Relaxed structures: GaAs0.875Sb0.125/AlAs0.9375Sb0.0625 on GaAs0.875Sb0.125(110)

Each layer is strained to the substrate's lattice, and an alloy is one quasirandom cell.

Bulk AlAs0.9375Sb0.0625, strained in its (110) plane (AlAs0.9375Sb0.0625), relaxed in r2SCAN+rVV10:
{"group": "Pmm2", "cell": {"a": 8.049, "b": 8.072, "c": 11.416}, "sites": [["Al", "2e", 0.2481, 0, 0.2521], ["Al", "2e", 0.2493, 0, 0.7499], ["Al", "2f", 0.238, 0.5, 0.7424], ["Al", "2f", 0.25, 0.5, 0.2503], ["Al", "2g", 0, 0.2481, 0.4977], ["Al", "2g", 0, 0.2493, 0.9999], ["Al", "2h", 0.5, 0.238, 0.0074], ["Al", "2h", 0.5, 0.25, 0.4995], ["As", "1a", 0, 0, 0.3751], ["As", "1a", 0, 0, 0.8751], ["As", "1b", 0, 0.5, 0.3751], ["As", "1b", 0, 0.5, 0.8754], ["As", "1c", 0.5, 0, 0.3751], ["As", "1c", 0.5, 0, 0.8747], ["As", "1d", 0.5, 0.5, 0.3751], ["As", "4i", 0.2475, 0.2481, 0.1277], ["As", "4i", 0.2481, 0.2475, 0.6225], ["Sb", "1d", 0.5, 0.5, 0.8751]]}

A superlattice of the two layers (32 Al, 58 As, 32 Ga and 6 Sb atoms), relaxed in r2SCAN:
128
Lattice="8.0723 0 0 0 11.416 0 0 0 32.2536" pbc="T T T"
Ga 0.005 -0.001 1.02
Ga 4.032 0.007 0.976
As 2.021 4.273 1.009
As 6.051 4.271 1.01
Ga 0.015 5.665 1.001
Ga 4.022 5.679 1.024
As 2.021 9.994 1.002
As 6.052 9.993 1.005
Ga 6.062 8.478 2.923
As 0.017 1.455 3.016
As 4.02 1.457 2.96
Ga 2.015 2.881 3.013
Ga 6.058 2.859 3.031
As 0.016 7.112 2.969
As 4.022 7.114 3.011
Ga 2.01 8.554 2.999
Ga 3.936 11.41 4.903
Ga 0.084 0.083 5.044
As 2 4.318 5.024
As 6.074 4.317 5.026
Ga 0.001 5.749 5.01
Ga 4.037 5.715 5.046
As 1.991 9.961 5.02
Sb 6.068 9.968 5.023
Sb 4.025 1.447 7.041
As 0.022 1.461 7.08
Ga 6.144 2.936 7.055
Ga 1.939 2.961 7.071
As 0.013 7.117 7.071
As 4.022 7.115 7.08
Ga 6.053 8.493 7.147
Ga 2.018 8.563 7.068
Ga 0.005 0.006 9.089
As 2.004 4.312 9.092
As 6.068 4.305 9.094
Ga 0.012 5.711 9.09
Ga 4.023 5.693 9.082
As 2.005 9.971 9.096
As 6.07 9.967 9.097
Ga 4.035 11.349 9.151
Ga 6.068 8.468 11.014
As 0.017 1.459 11.086
As 4.019 1.456 11.074
Ga 2.015 2.886 11.081
Ga 6.058 2.862 11.103
As 0.017 7.115 11.079
As 4.021 7.113 11.085
Ga 2.004 8.547 11.096
Ga 3.935 0.012 13.029
Ga 0.081 0.09 13.119
As 2.003 4.313 13.102
As 6.072 4.312 13.106
Ga 0.001 5.737 13.101
Ga 4.037 5.713 13.119
As 1.993 9.973 13.106
Sb 6.063 9.977 13.102
Ga 6.142 2.934 15.137
Ga 2.018 8.562 15.141
Sb 4.026 1.442 15.176
As 0.023 1.46 15.16
Ga 1.942 2.959 15.15
As 0.015 7.113 15.156
As 4.02 7.111 15.154
Ga 6.053 8.492 15.217
Al 0.007 0 17.163
As 2.002 4.318 17.177
As 6.071 4.314 17.177
Al 0.013 5.719 17.182
Al 4.023 5.69 17.155
As 1.997 9.957 17.185
As 6.08 9.956 17.183
Al 4.036 11.317 17.294
Al 6.063 8.454 19.101
As 0.016 1.456 19.154
As 4.02 1.458 19.2
Al 2.015 2.879 19.156
Al 6.058 2.858 19.174
As 0.022 7.098 19.201
As 4.016 7.101 19.167
Al 2.01 8.543 19.194
Al 0.096 0.083 21.191
Al 3.937 0.089 21.226
As 2.021 4.27 21.195
As 6.052 4.271 21.196
Al 0.001 5.682 21.21
Al 4.036 5.693 21.194
As 2.019 9.987 21.199
Sb 6.05 9.993 21.195
As 0.015 1.452 23.227
Al 2.018 2.872 23.226
Al 6.055 2.852 23.212
As 0.02 7.101 23.226
As 4.016 7.102 23.22
Al 2.017 8.556 23.214
As 4.021 1.456 23.251
Al 6.054 8.471 23.301
As 2.017 4.28 25.22
As 6.055 4.279 25.22
Al 0.014 5.678 25.222
Al 4.021 5.678 25.219
As 2.017 9.984 25.22
As 6.055 9.987 25.219
Al 0.005 11.409 25.22
Al 4.031 11.406 25.228
Al 6.055 8.469 27.135
As 0.015 1.452 27.212
As 4.02 1.455 27.209
Al 2.017 2.874 27.215
Al 6.055 2.853 27.23
As 0.02 7.103 27.216
As 4.016 7.102 27.217
Al 2.017 8.554 27.225
Al 0.097 0.077 29.245
Al 3.938 0.075 29.231
As 2.017 4.28 29.241
As 6.055 4.279 29.242
Al 0 5.697 29.241
Al 4.036 5.697 29.246
As 2.017 9.979 29.241
Sb 6.054 9.984 29.243
As 4.02 1.46 31.245
As 0.015 1.457 31.275
Al 2.018 2.872 31.266
Al 6.053 2.851 31.251
As 0.019 7.104 31.264
As 4.018 7.104 31.273
Al 2.018 8.554 31.259
Al 6.055 8.467 31.353
